Relaxed structures: Pnma SrH2(001) on Pnma CaH2(100)

2 cells of SrH2(001) on 2 of CaH2(100), with [110] along [010]; the film is strained by +3.8% and −4.6% in the plane and +0.5% along its normal. The learned potential PET-MAD placed the film on the substrate, for up to three pairs of terminations. DFT then relaxed up to 6 Å on each side of the interface, with the rest of the substrate held and the rest of the film rigid, and the same atoms of each slab alone.

The interface (28 Ca, 96 H and 20 Sr atoms), relaxed in r2SCAN+rVV10:
144
Lattice="-7.0857 0 0 -3.5428 -6.7632 0 0 0 51.2" pbc="T T F"
H -4.426 -1.236 6.776
H -0.883 -1.236 6.776
H -7.971 -3.989 7.012
H -4.429 -3.989 7.012
Ca -6.199 -2.533 7.617
Ca -2.656 -2.533 7.617
Ca -7.971 -6.044 7.955
Ca -4.428 -6.044 7.955
H -6.2 -0.42 8.505
H -2.657 -0.42 8.505
H -6.198 -4.567 9.103
H -2.655 -4.567 9.103
H -7.973 -2.164 9.45
H -4.43 -2.164 9.45
H -7.972 -6.276 10.183
H -4.43 -6.276 10.183
Ca -6.202 -0.774 10.71
Ca -2.659 -0.774 10.71
Ca -7.972 -4.123 10.797
Ca -4.429 -4.123 10.797
H -6.2 -2.906 11.404
H -2.657 -2.906 11.404
H -9.743 -5.575 12.062
H -6.2 -5.575 12.062
H -4.428 -1.189 12.379
H -0.886 -1.189 12.379
H -7.971 -3.869 13.066
H -4.428 -3.869 13.066
Ca -6.2 -2.622 13.631
Ca -2.657 -2.622 13.631
Ca -7.971 -6.004 13.754
Ca -4.428 -6.004 13.754
H -6.2 -0.487 14.318
H -2.657 -0.487 14.318
H -6.2 -4.57 15.005
H -2.657 -4.57 15.005
H -7.971 -2.193 15.322
H -4.428 -2.193 15.322
H -7.971 -6.276 16.008
H -4.428 -6.276 16.008
Ca -6.2 -0.759 16.573
Ca -2.657 -0.759 16.573
Ca -7.971 -4.141 16.696
Ca -4.428 -4.141 16.696
H -6.2 -2.894 17.261
H -2.657 -2.894 17.261
H -9.743 -5.575 17.947
H -6.2 -5.575 17.947
H -4.428 -1.189 18.264
H -0.886 -1.189 18.264
H -7.971 -3.869 18.951
H -4.428 -3.869 18.951
Ca -6.2 -2.622 19.515
Ca -2.657 -2.622 19.515
Ca -7.971 -6.004 19.638
Ca -4.428 -6.004 19.638
H -6.2 -0.487 20.203
H -2.657 -0.487 20.203
H -6.2 -4.57 20.89
H -2.657 -4.57 20.89
H -7.971 -2.193 21.206
H -4.428 -2.193 21.206
H -7.97 -6.268 21.905
H -4.432 -6.266 21.875
Ca -6.21 -0.736 22.438
Ca -2.644 -0.748 22.479
Ca -7.994 -4.114 22.571
Ca -4.423 -4.141 22.552
H -6.196 -2.904 23.054
H -2.676 -2.881 23.176
H -9.728 -5.53 23.82
H -6.238 -5.49 23.769
H -0.813 -1.17 24.073
H -4.499 -1.241 24.161
H -4.423 -3.843 24.825
H -8.047 -3.752 24.966
Ca -6.188 -2.655 25.245
Ca -7.943 -6.04 25.447
Ca -2.756 -2.655 25.479
Ca -4.505 -5.918 25.611
H -2.613 -0.55 25.856
H -6.329 -0.583 26.068
H -6.338 -4.684 26.269
H -9.602 -4.888 26.701
H -5.538 -2.669 27.594
H -7.543 -6.365 27.834
H -2.576 -2.514 27.928
H -4.638 -5.893 28.099
Sr -7.67 -3.966 28.139
Sr -6.123 -0.346 28.388
H -7.525 -1.919 29.405
H -9.238 -5.076 29.496
Sr -4.157 -3.827 29.467
Sr -2.45 -0.549 29.542
H -6.519 -4.663 30.193
H -4.793 -1.314 30.235
H -3.887 -6.424 31.008
H -2.182 -2.913 31.151
Sr -8.595 -5.601 31.681
Sr -6.824 -2.257 31.653
H -4.739 -3.572 31.886
H -2.993 -0.153 31.911
H -7.196 -4.217 32.961
H -5.425 -0.835 32.961
Sr -5.156 -5.522 33.267
Sr -3.384 -2.14 33.267
H -2.731 -4.808 33.741
H -0.959 -1.427 33.741
H -7.159 -6.499 34.789
H -5.388 -3.118 34.789
Sr -7.811 -3.828 35.264
Sr -6.04 -0.446 35.264
H -4.539 -5.908 35.574
H -2.768 -2.526 35.574
H -9.207 -5.225 36.618
H -7.435 -1.844 36.618
Sr -4.162 -3.922 36.928
Sr -2.391 -0.54 36.928
H -6.586 -4.635 37.402
H -4.814 -1.254 37.402
H -3.928 -6.326 38.453
H -2.157 -2.945 38.453
Sr -8.591 -5.614 38.928
Sr -6.82 -2.232 38.928
H -4.778 -3.538 39.234
H -3.007 -0.156 39.234
H -7.205 -4.214 40.266
H -5.433 -0.833 40.266
Sr -5.152 -5.519 40.549
Sr -3.381 -2.138 40.549
H -2.732 -4.788 41.011
H -0.96 -1.407 41.011
H -7.174 -6.515 42.014
H -5.402 -3.133 42.014
Sr -7.802 -3.854 42.627
Sr -6.031 -0.473 42.627
H -4.503 -5.933 42.803
H -2.732 -2.551 42.803
H -9.315 -5.172 43.986
H -7.544 -1.79 43.986
Sr -4.24 -3.863 44.064
Sr -2.469 -0.481 44.064
H -6.317 -4.891 44.463
H -4.545 -1.509 44.463

The strained slab of Pnma SrH2(001) alone (40 H and 20 Sr atoms), relaxed in r2SCAN+rVV10:
60
Lattice="-7.0857 0 0 -3.5428 -6.7632 0 0 0 30.24" pbc="T T F"
H -7.446 -6.243 6.734
H -5.675 -2.862 6.732
H -4.458 -5.945 7.179
Sr -7.765 -3.88 7.163
H -2.687 -2.562 7.179
Sr -5.992 -0.499 7.162
H -9.267 -5.204 8.399
H -7.495 -1.823 8.399
Sr -4.2 -3.889 8.573
Sr -2.428 -0.507 8.574
H -6.604 -4.622 9.187
H -4.832 -1.241 9.187
H -3.95 -6.343 10.149
H -2.178 -2.96 10.148
Sr -8.62 -5.605 10.669
Sr -6.848 -2.223 10.669
H -4.787 -3.533 10.924
H -3.016 -0.151 10.924
H -7.216 -4.207 11.977
H -5.444 -0.825 11.977
Sr -5.175 -5.512 12.282
Sr -3.404 -2.13 12.282
H -2.75 -4.798 12.756
H -0.978 -1.416 12.756
H -7.178 -6.489 13.804
H -5.407 -3.108 13.804
Sr -7.83 -3.818 14.28
Sr -6.059 -0.436 14.28
H -4.558 -5.898 14.589
H -2.787 -2.516 14.589
H -9.226 -5.215 15.634
H -7.454 -1.834 15.634
Sr -4.181 -3.912 15.943
Sr -2.41 -0.53 15.943
H -6.605 -4.625 16.418
H -4.834 -1.244 16.418
H -3.947 -6.316 17.469
H -2.176 -2.935 17.469
Sr -8.61 -5.604 17.943
Sr -6.839 -2.222 17.943
H -4.797 -3.528 18.25
H -3.026 -0.146 18.25
H -7.224 -4.204 19.281
H -5.452 -0.823 19.281
Sr -5.171 -5.509 19.565
Sr -3.4 -2.128 19.565
H -2.751 -4.778 20.027
H -0.979 -1.397 20.027
H -7.193 -6.505 21.029
H -5.421 -3.123 21.029
Sr -7.821 -3.844 21.643
Sr -6.05 -0.463 21.643
H -4.522 -5.923 21.819
H -2.751 -2.541 21.819
H -9.334 -5.162 23.001
H -7.563 -1.78 23.001
Sr -4.259 -3.853 23.079
Sr -2.488 -0.471 23.079
H -6.336 -4.881 23.479
H -4.565 -1.499 23.479
